Relaxed surfaces of Sr4Cu3Sb4S12 (P1)

Miller indices refer to the conventional cell with roughly a = 11.6 Å, b = 4.1 Å, c = 11.2 Å, alpha = 90.0°, beta = 90.0°, gamma = 90.0°. A slab's termination, or an adsorbate's site, needn't be the most stable one. Unless it was free, the lattice is the bulk crystal's, which may come from another functional.

A (100) slab (6 Cu, 24 S, 8 Sb and 8 Sr atoms), relaxed in RPBE with the first 24 atoms held:
46
Lattice="8.2521 0 0 0.1126 11.5056 0 0 0 27.4054" pbc="T T F"
Sb 0.395 9.427 10.651
Sb 4.521 9.427 10.651
S 0.156 4.139 10.89
S 4.282 4.139 10.89
S 2.096 10.82 11.951
S 6.222 10.82 11.951
Sr 2.197 5.821 12.387
Sr 6.324 5.821 12.387
S 0.136 8.06 12.829
S 4.262 8.06 12.829
Cu 0.175 3.341 13.084
Cu 4.301 3.341 13.084
Cu 2.223 9.031 13.563
Cu 6.349 9.031 13.563
S 2.183 2.318 13.741
S 6.309 2.318 13.741
Sr 0.05 0.048 14.257
Sr 4.176 0.048 14.257
S 4.126 5.106 14.714
S 8.252 5.106 14.714
S 2.157 9.765 15.763
S 6.283 9.765 15.763
Sb 2.563 3.529 15.938
Sb 6.689 3.529 15.938
S 6.038 4.162 7.231
S 1.906 4.061 7.503
S 4.172 0.819 8.34
Sr 4.021 5.842 8.531
Sr 8.152 5.841 8.521
S 7.915 1.115 8.695
Sb 5.806 2.4 8.875
Sb 1.681 2.57 9.412
S 2.005 7.638 9.718
S 6.144 7.635 9.73
Sb 4.378 7.348 16.748
S 4.085 1.711 16.861
S 0.062 1.769 16.889
Sb 0.25 8.214 16.918
Sr 6.189 0.043 18.047
S 6.228 6.499 18.127
S 2.311 6.683 18.135
Sr 2.219 11.376 18.183
Cu 5.92 8.553 19.047
S 8.228 9.513 19.023
Cu 3.339 8.353 19.112
S 4.407 10.114 19.81

A (100) slab with H added as an adsorbate (6 Cu, 1 H, 24 S, 8 Sb and 8 Sr atoms), relaxed in RPBE with the first 32 atoms held:
47
Lattice="8.2521 0 0 0.1126 11.5056 0 0 0 27.4054" pbc="T T F"
S 4.407 10.114 6.346
Cu 3.339 8.353 7.044
Cu 5.92 8.553 7.108
S 8.228 9.513 7.132
S 6.228 6.499 8.028
S 2.311 6.683 8.021
Sr 2.219 11.376 7.972
Sr 6.189 0.043 8.108
Sb 0.25 8.214 9.237
S 4.085 1.711 9.295
S 0.062 1.769 9.266
Sb 4.378 7.348 9.407
Sb 2.563 3.529 10.218
Sb 6.689 3.529 10.218
S 2.157 9.765 10.393
S 6.283 9.765 10.393
S 4.126 5.106 11.441
S 8.252 5.106 11.441
Sr 0.05 0.048 11.898
Sr 4.176 0.048 11.898
S 2.183 2.318 12.415
S 6.309 2.318 12.415
Cu 2.223 9.031 12.593
Cu 6.349 9.031 12.593
Cu 0.175 3.341 13.072
Cu 4.301 3.341 13.072
S 0.136 8.06 13.326
S 4.262 8.06 13.326
Sr 2.197 5.821 13.769
Sr 6.324 5.821 13.769
S 2.096 10.82 14.205
S 6.222 10.82 14.205
S 4.242 4.245 15.144
S 0.206 4.028 15.296
Sb 4.619 9.318 15.485
Sb 0.48 9.359 15.493
S 2.081 7.593 16.407
S 6.229 7.574 16.389
Sb 1.789 2.482 16.826
Sb 6.228 2.264 17.08
Sr 4.149 5.701 17.578
Sr 8.259 5.773 17.656
S 0.03 0.989 17.809
S 4.491 0.729 18.204
S 2.025 4.035 18.694
S 6.201 4.026 18.782
H 4.54 1.365 19.399

A (100) slab with H added as an adsorbate (6 Cu, 1 H, 24 S, 8 Sb and 8 Sr atoms), relaxed in RPBE with the first 32 atoms held:
47
Lattice="8.2521 0 0 0.1126 11.5056 0 0 0 27.4054" pbc="T T F"
S 4.407 10.114 6.346
Cu 3.339 8.353 7.044
Cu 5.92 8.553 7.108
S 8.228 9.513 7.132
S 6.228 6.499 8.028
S 2.311 6.683 8.021
Sr 2.219 11.376 7.972
Sr 6.189 0.043 8.108
Sb 0.25 8.214 9.237
S 4.085 1.711 9.295
S 0.062 1.769 9.266
Sb 4.378 7.348 9.407
Sb 2.563 3.529 10.218
Sb 6.689 3.529 10.218
S 2.157 9.765 10.393
S 6.283 9.765 10.393
S 4.126 5.106 11.441
S 8.252 5.106 11.441
Sr 0.05 0.048 11.898
Sr 4.176 0.048 11.898
S 2.183 2.318 12.415
S 6.309 2.318 12.415
Cu 2.223 9.031 12.593
Cu 6.349 9.031 12.593
Cu 0.175 3.341 13.072
Cu 4.301 3.341 13.072
S 0.136 8.06 13.326
S 4.262 8.06 13.326
Sr 2.197 5.821 13.769
Sr 6.324 5.821 13.769
S 2.096 10.82 14.205
S 6.222 10.82 14.205
S 4.24 4.254 15.136
S 8.271 4.011 15.311
Sb 4.645 9.307 15.485
Sb 0.493 9.353 15.488
S 2.119 7.581 16.382
S 6.266 7.588 16.404
Sb 6.667 2.499 16.758
Sb 2.237 2.222 17.373
Sr 4.224 5.69 17.581
Sr 0.13 5.771 17.689
S 0.106 0.997 17.848
H 3.524 11.176 18.096
S 6.339 4.007 18.642
S 3.705 0.77 18.833
S 2.169 4.114 18.928

A (100) slab (6 Cu, 24 S, 8 Sb and 8 Sr atoms), relaxed in RPBE with the first 32 atoms held:
46
Lattice="8.2521 0 0 0.1126 11.5056 0 0 0 27.4054" pbc="T T F"
S 4.407 10.114 6.346
Cu 3.339 8.353 7.044
Cu 5.92 8.553 7.108
S 8.228 9.513 7.132
S 6.228 6.499 8.028
S 2.311 6.683 8.021
Sr 2.219 11.376 7.972
Sr 6.189 0.043 8.108
Sb 0.25 8.214 9.237
S 4.085 1.711 9.295
S 0.062 1.769 9.266
Sb 4.378 7.348 9.407
Sb 2.563 3.529 10.218
Sb 6.689 3.529 10.218
S 2.157 9.765 10.393
S 6.283 9.765 10.393
S 4.126 5.106 11.441
S 8.252 5.106 11.441
Sr 0.05 0.048 11.898
Sr 4.176 0.048 11.898
S 2.183 2.318 12.415
S 6.309 2.318 12.415
Cu 2.223 9.031 12.593
Cu 6.349 9.031 12.593
Cu 0.175 3.341 13.072
Cu 4.301 3.341 13.072
S 0.136 8.06 13.326
S 4.262 8.06 13.326
Sr 2.197 5.821 13.769
Sr 6.324 5.821 13.769
S 2.096 10.82 14.205
S 6.222 10.82 14.205
S 0.209 4.183 15.227
S 4.436 3.887 15.344
Sb 0.445 9.377 15.445
Sb 4.579 9.393 15.46
S 6.119 7.544 16.402
S 2.011 7.563 16.412
Sb 1.592 2.553 16.703
S 7.719 1.169 17.223
Sb 5.62 2.406 17.302
Sr 3.989 5.815 17.621
Sr 8.132 5.824 17.62
S 4.067 0.793 17.862
S 1.859 4.015 18.635
S 5.99 4.141 18.923

A (100) slab with OH added as an adsorbate (6 Cu, 1 H, 1 O, 24 S, 8 Sb and 8 Sr atoms), relaxed in RPBE with the first 34 atoms held:
48
Lattice="8.2521 0 0 0.1126 11.5056 0 0 0 27.4054" pbc="T T F"
S 6.038 4.162 5.981
S 1.906 4.061 6.253
S 4.172 0.819 7.09
Sr 4.021 5.842 7.281
Sr 8.152 5.841 7.271
S 7.915 1.115 7.445
Sb 5.806 2.4 7.625
Sb 1.681 2.57 8.162
S 2.005 7.638 8.468
S 6.144 7.635 8.48
Sb 0.395 9.427 9.401
Sb 4.521 9.427 9.401
S 0.156 4.139 9.64
S 4.282 4.139 9.64
S 2.096 10.82 10.701
S 6.222 10.82 10.701
Sr 2.197 5.821 11.137
Sr 6.324 5.821 11.137
S 0.136 8.06 11.579
S 4.262 8.06 11.579
Cu 0.175 3.341 11.834
Cu 4.301 3.341 11.834
Cu 2.223 9.031 12.313
Cu 6.349 9.031 12.313
S 2.183 2.318 12.491
S 6.309 2.318 12.491
Sr 0.05 0.048 13.007
Sr 4.176 0.048 13.007
S 4.126 5.106 13.464
S 8.252 5.106 13.464
S 2.157 9.765 14.513
S 6.283 9.765 14.513
Sb 2.563 3.529 14.688
Sb 6.689 3.529 14.688
Sb 0.11 7.343 15.321
S 4.195 1.785 15.444
Sb 4.15 8.194 15.459
S 8.224 1.735 15.63
S 2.061 6.6 16.689
S 6.512 6.619 16.805
Sr 6.071 0.079 17.23
Sr 2.306 0.35 17.355
Cu 1.724 8.611 17.72
S 4.027 9.277 17.65
Cu 7.394 8.385 17.782
O 4.266 0.888 18.637
S 0.244 10.091 18.579
H 4.31 0.839 19.603

A (100) slab with OH added as an adsorbate (6 Cu, 1 H, 1 O, 24 S, 8 Sb and 8 Sr atoms), relaxed in RPBE with the first 32 atoms held:
48
Lattice="8.2521 0 0 0.1126 11.5056 0 0 0 27.4054" pbc="T T F"
S 4.407 10.114 6.346
Cu 3.339 8.353 7.044
Cu 5.92 8.553 7.108
S 8.228 9.513 7.132
S 6.228 6.499 8.028
S 2.311 6.683 8.021
Sr 2.219 11.376 7.972
Sr 6.189 0.043 8.108
Sb 0.25 8.214 9.237
S 4.085 1.711 9.295
S 0.062 1.769 9.266
Sb 4.378 7.348 9.407
Sb 2.563 3.529 10.218
Sb 6.689 3.529 10.218
S 2.157 9.765 10.393
S 6.283 9.765 10.393
S 4.126 5.106 11.441
S 8.252 5.106 11.441
Sr 0.05 0.048 11.898
Sr 4.176 0.048 11.898
S 2.183 2.318 12.415
S 6.309 2.318 12.415
Cu 2.223 9.031 12.593
Cu 6.349 9.031 12.593
Cu 0.175 3.341 13.072
Cu 4.301 3.341 13.072
S 0.136 8.06 13.326
S 4.262 8.06 13.326
Sr 2.197 5.821 13.769
Sr 6.324 5.821 13.769
S 2.096 10.82 14.205
S 6.222 10.82 14.205
S 4.194 4.212 15.156
S 0.216 4.091 15.265
Sb 0.485 9.337 15.494
Sb 4.622 9.367 15.495
S 2.088 7.587 16.42
S 6.227 7.566 16.391
Sb 1.862 2.612 16.709
S 0.014 1.007 17.608
Sr 4.185 5.669 17.565
Sr 8.266 5.789 17.623
S 4.389 0.795 17.943
Sb 6.28 1.85 18.71
S 2.036 4.051 18.653
S 6.248 4.212 19.146
O 6.525 1.153 20.556
H 7.328 1.556 20.936

A (100) slab with OH added as an adsorbate (6 Cu, 1 H, 1 O, 24 S, 8 Sb and 8 Sr atoms), relaxed in RPBE with the first 32 atoms held:
48
Lattice="8.2521 0 0 0.1126 11.5056 0 0 0 27.4054" pbc="T T F"
S 4.407 10.114 6.346
Cu 3.339 8.353 7.044
Cu 5.92 8.553 7.108
S 8.228 9.513 7.132
S 6.228 6.499 8.028
S 2.311 6.683 8.021
Sr 2.219 11.376 7.972
Sr 6.189 0.043 8.108
Sb 0.25 8.214 9.237
S 4.085 1.711 9.295
S 0.062 1.769 9.266
Sb 4.378 7.348 9.407
Sb 2.563 3.529 10.218
Sb 6.689 3.529 10.218
S 2.157 9.765 10.393
S 6.283 9.765 10.393
S 4.126 5.106 11.441
S 8.252 5.106 11.441
Sr 0.05 0.048 11.898
Sr 4.176 0.048 11.898
S 2.183 2.318 12.415
S 6.309 2.318 12.415
Cu 2.223 9.031 12.593
Cu 6.349 9.031 12.593
Cu 0.175 3.341 13.072
Cu 4.301 3.341 13.072
S 0.136 8.06 13.326
S 4.262 8.06 13.326
Sr 2.197 5.821 13.769
Sr 6.324 5.821 13.769
S 2.096 10.82 14.205
S 6.222 10.82 14.205
S 4.236 4.218 15.159
S 0.177 4.057 15.283
Sb 4.627 9.317 15.481
Sb 0.479 9.358 15.489
S 2.084 7.588 16.414
S 6.24 7.571 16.394
Sb 1.801 2.423 16.774
Sb 6.212 2.333 17.08
Sr 4.157 5.722 17.562
Sr 8.288 5.758 17.653
S 8.245 0.992 17.792
S 4.248 0.948 18.203
S 2.073 3.963 18.675
S 6.205 4.063 18.794
H 3.511 2.322 19.704
O 4.041 1.487 19.77

A (100) slab (6 Cu, 24 S, 8 Sb and 8 Sr atoms), relaxed in RPBE with the first 34 atoms held:
46
Lattice="8.2521 0 0 0.1126 11.5056 0 0 0 27.4054" pbc="T T F"
S 6.038 4.162 5.981
S 1.906 4.061 6.253
S 4.172 0.819 7.09
Sr 4.021 5.842 7.281
Sr 8.152 5.841 7.271
S 7.915 1.115 7.445
Sb 5.806 2.4 7.625
Sb 1.681 2.57 8.162
S 2.005 7.638 8.468
S 6.144 7.635 8.48
Sb 0.395 9.427 9.401
Sb 4.521 9.427 9.401
S 0.156 4.139 9.64
S 4.282 4.139 9.64
S 2.096 10.82 10.701
S 6.222 10.82 10.701
Sr 2.197 5.821 11.137
Sr 6.324 5.821 11.137
S 0.136 8.06 11.579
S 4.262 8.06 11.579
Cu 0.175 3.341 11.834
Cu 4.301 3.341 11.834
Cu 2.223 9.031 12.313
Cu 6.349 9.031 12.313
S 2.183 2.318 12.491
S 6.309 2.318 12.491
Sr 0.05 0.048 13.007
Sr 4.176 0.048 13.007
S 4.126 5.106 13.464
S 8.252 5.106 13.464
S 2.157 9.765 14.513
S 6.283 9.765 14.513
Sb 2.563 3.529 14.688
Sb 6.689 3.529 14.688
Sb 0.247 7.345 15.499
S 8.214 1.712 15.611
S 4.186 1.77 15.639
Sb 4.366 8.223 15.664
Sr 2.062 0.041 16.798
S 2.103 6.495 16.87
S 6.435 6.675 16.878
Sr 6.345 11.375 16.931
Cu 1.787 8.547 17.792
S 4.099 9.514 17.772
Cu 7.454 8.346 17.861
S 0.275 10.108 18.554
